Relaxed crystal structures

V3Sb4 (C2/m), relaxed in r2SCAN:
{"group": "C2/m", "cell": {"a": 12.82, "b": 4.362, "c": 5.543, "beta": 105.99}, "sites": [["V", "2a", 0, 0, 0], ["V", "4i", 0.2121, 0, 0.3652], ["Sb", "4i", 0.1784, 0, 0.8343], ["Sb", "4i", 0.4358, 0, 0.6782]]}

V2Sb (Pmmn), relaxed in r2SCAN:
{"group": "Pmmn", "origin": 2, "cell": {"a": 3.604, "b": 4.232, "c": 6.928}, "sites": [["V", "2a", 0.25, 0.25, 0.1828], ["V", "2b", 0.25, 0.75, 0.5165], ["Sb", "2a", 0.25, 0.25, 0.7841]]}

V2Sb (Pmmn), no spin, relaxed in r2SCAN:
{"group": "Pmmn", "origin": 2, "cell": {"a": 3.375, "b": 4.319, "c": 6.759}, "sites": [["V", "2a", 0.25, 0.25, 0.1924], ["V", "2b", 0.25, 0.75, 0.5253], ["Sb", "2a", 0.25, 0.25, 0.7894]]}

V3Sb4 (C2/m), relaxed in r2SCAN:
{"group": "I2/m", "cell": {"a": 7.043, "b": 3.794, "c": 11.857, "beta": 85.52}, "sites": [["V", "2a", 0, 0, 0], ["V", "4i", 1.0546, 0, 0.2385], ["Sb", "4i", 0.2807, 0, 0.4074], ["Sb", "4i", 0.31, 0, 0.8449]]}
